Relaxed structures: I41/amd BaCu2O2(001) on P-421m BaTe3(001)

2 cells of BaCu2O2(001) on 1 of BaTe3(001), with [1-10] along [100]; the film is strained by −1.0% and −1.0% in the plane and +1.0% along its normal. The learned potential PET-MAD placed the film on the substrate, for up to three pairs of terminations. DFT then relaxed up to 6 Å on each side of the interface, with the rest of the substrate held and the rest of the film rigid, and the same atoms of each slab alone.

The interface (26 Ba, 32 Cu, 32 O and 30 Te atoms), relaxed in r2SCAN+rVV10:
120
Lattice="7.9709 0 0 0 7.9709 0 0 0 56" pbc="T T F"
Te 6.367 2.402 6.979
Te 1.576 5.581 6.98
Te 7.957 3.99 8.63
Ba 7.967 0.017 9.064
Ba 3.975 4.002 9.065
Te 3.991 0.011 9.835
Te 2.314 1.675 11.328
Te 5.655 6.306 11.327
Te 6.323 2.346 11.371
Te 1.638 5.632 11.37
Te 0 3.985 12.994
Ba 0 0 13.532
Ba 3.985 3.985 13.532
Te 3.985 0 14.069
Te 2.385 1.601 15.729
Te 5.586 6.37 15.729
Te 6.37 2.385 15.761
Te 1.601 5.586 15.761
Te 0 3.985 17.421
Ba 0 0 17.958
Ba 3.985 3.985 17.958
Te 3.985 0 18.495
Te 2.385 1.601 20.155
Te 6.37 2.385 20.187
Te 1.601 5.586 20.187
Te 5.586 6.37 20.155
Te 0 3.985 21.847
Ba 0 0 22.384
Ba 3.985 3.985 22.384
Te 3.985 0 22.922
Te 5.624 6.345 24.513
Te 2.387 1.611 24.568
Te 6.299 2.306 24.661
Te 1.677 5.659 24.693
Te 0.082 3.885 26.147
Ba 4.048 3.961 26.837
Ba 0.08 0 26.857
Te 4.836 7.182 28.067
Te 2.208 1.869 28.867
Te 6.799 5.34 29.404
Cu 1.025 3.177 30.522
Cu 5.258 6.885 30.594
Ba 5.437 2.318 30.968
Ba 1.839 6.684 30.961
O 7.807 4.503 31.074
O 4.08 0.1 31.321
O 7.605 0.506 31.363
O 3.677 4.502 31.373
Cu 0.617 1.501 32.504
Cu 2.673 3.535 32.519
Cu 4.681 5.436 32.54
Cu 6.689 7.462 32.535
O 1.675 2.48 33.623
Ba 7.67 4.468 33.644
Ba 3.641 0.515 33.725
O 5.656 2.478 33.715
O 5.732 6.405 33.672
O 1.686 6.479 33.719
Cu 6.668 1.473 34.883
Cu 4.659 3.497 34.883
Cu 2.691 5.467 34.885
Cu 0.669 7.473 34.889
O 7.658 0.494 36.095
O 3.673 4.479 36.095
Ba 1.68 2.485 36.193
Ba 5.665 6.471 36.193
O 3.67 0.492 36.29
O 7.655 4.477 36.29
Cu 4.67 1.487 37.458
Cu 6.662 3.479 37.46
Cu 0.684 5.472 37.458
Cu 2.677 7.465 37.46
O 5.665 2.483 38.629
O 1.68 6.468 38.629
Ba 7.659 0.493 38.726
Ba 3.674 4.478 38.726
O 1.682 2.489 38.823
O 5.668 6.475 38.823
Cu 2.676 1.492 39.994
Cu 0.684 3.483 39.992
Cu 6.662 5.478 39.994
Cu 4.669 7.469 39.992
O 3.673 0.494 41.161
O 7.658 4.479 41.161
Ba 5.665 2.485 41.258
Ba 1.68 6.471 41.258
O 7.655 0.492 41.355
O 3.67 4.477 41.355
Cu 0.684 1.487 42.524
Cu 2.677 3.479 42.526
Cu 4.67 5.472 42.524
Cu 6.662 7.465 42.526
O 1.68 2.483 43.695
O 5.665 6.468 43.695
Ba 3.674 0.493 43.792
Ba 7.659 4.478 43.792
O 5.668 2.489 43.889
O 1.682 6.475 43.889
Cu 6.645 1.511 45.121
Cu 4.684 3.472 45.105
Cu 2.659 5.496 45.121
Cu 0.699 7.458 45.105
O 3.735 0.433 46.297
O 7.661 0.492 46.281
O 7.721 4.418 46.297
O 3.676 4.478 46.281
Ba 1.682 2.481 46.356
Ba 5.667 6.466 46.356
Cu 4.746 1.516 47.375
Cu 6.64 3.406 47.375
Cu 0.76 5.501 47.375
Cu 2.654 7.392 47.375
O 5.691 2.462 48.595
O 1.706 6.447 48.595
Cu 2.97 1.202 48.949
Cu 6.955 5.187 48.949
Ba 7.599 0.551 49.03
O 1.678 2.461 48.976
Ba 3.614 4.536 49.03
O 5.663 6.447 48.976

The strained slab of I41/amd BaCu2O2(001) alone (16 Ba, 32 Cu and 32 O atoms), relaxed in r2SCAN+rVV10:
80
Lattice="7.9709 0 0 0 7.9709 0 0 0 32" pbc="T T F"
O 3.794 0.572 6.999
Ba 5.59 2.525 6.985
Cu 0.922 3.164 7.039
O 7.78 4.559 6.999
Ba 1.605 6.512 6.984
Cu 4.907 7.149 7.039
O 7.682 0.478 7.4
O 3.697 4.463 7.4
Cu 0.665 1.415 8.612
Cu 2.736 3.499 8.597
Cu 4.651 5.399 8.612
Cu 6.722 7.484 8.597
Ba 3.676 0.499 9.653
O 1.732 2.429 9.69
O 5.674 2.491 9.722
Ba 7.662 4.484 9.653
O 5.718 6.414 9.69
O 1.688 6.477 9.722
Cu 6.68 1.486 10.897
Cu 4.665 3.502 10.892
Cu 2.695 5.471 10.896
Cu 0.679 7.487 10.892
O 7.666 0.501 12.107
O 3.68 4.487 12.107
Ba 1.688 2.493 12.204
Ba 5.673 6.478 12.204
O 3.678 0.499 12.301
O 7.663 4.485 12.301
Cu 4.677 1.494 13.469
Cu 6.67 3.486 13.472
Cu 0.692 5.479 13.469
Cu 2.684 7.472 13.472
O 5.673 2.49 14.641
O 1.687 6.476 14.641
Ba 7.667 0.5 14.738
Ba 3.681 4.486 14.738
O 1.69 2.497 14.835
O 5.675 6.482 14.835
Cu 2.684 1.5 16.005
Cu 0.691 3.491 16.004
Cu 6.669 5.485 16.005
Cu 4.677 7.476 16.004
O 3.68 0.501 17.173
O 7.666 4.487 17.173
Ba 5.673 2.493 17.27
Ba 1.688 6.478 17.27
O 7.663 0.499 17.367
O 3.678 4.485 17.367
Cu 0.692 1.494 18.535
Cu 2.684 3.486 18.538
Cu 4.677 5.479 18.535
Cu 6.67 7.472 18.538
O 1.687 2.49 19.707
O 5.673 6.476 19.707
Ba 3.681 0.5 19.804
Ba 7.667 4.486 19.804
O 5.675 2.497 19.9
O 1.69 6.482 19.9
Cu 6.652 1.518 21.132
Cu 4.691 3.48 21.116
Cu 2.667 5.504 21.132
Cu 0.706 7.465 21.116
O 3.743 0.44 22.309
O 7.669 0.5 22.292
O 7.728 4.426 22.309
O 3.683 4.485 22.292
Ba 1.689 2.488 22.367
Ba 5.675 6.474 22.367
Cu 4.753 1.523 23.387
Cu 6.647 3.414 23.387
Cu 0.768 5.508 23.387
Cu 2.662 7.399 23.387
O 5.699 2.469 24.607
O 1.713 6.454 24.607
Ba 7.607 0.558 25.042
Cu 2.977 1.209 24.961
O 1.685 2.469 24.987
Ba 3.621 4.543 25.042
Cu 6.963 5.194 24.961
O 5.67 6.454 24.987
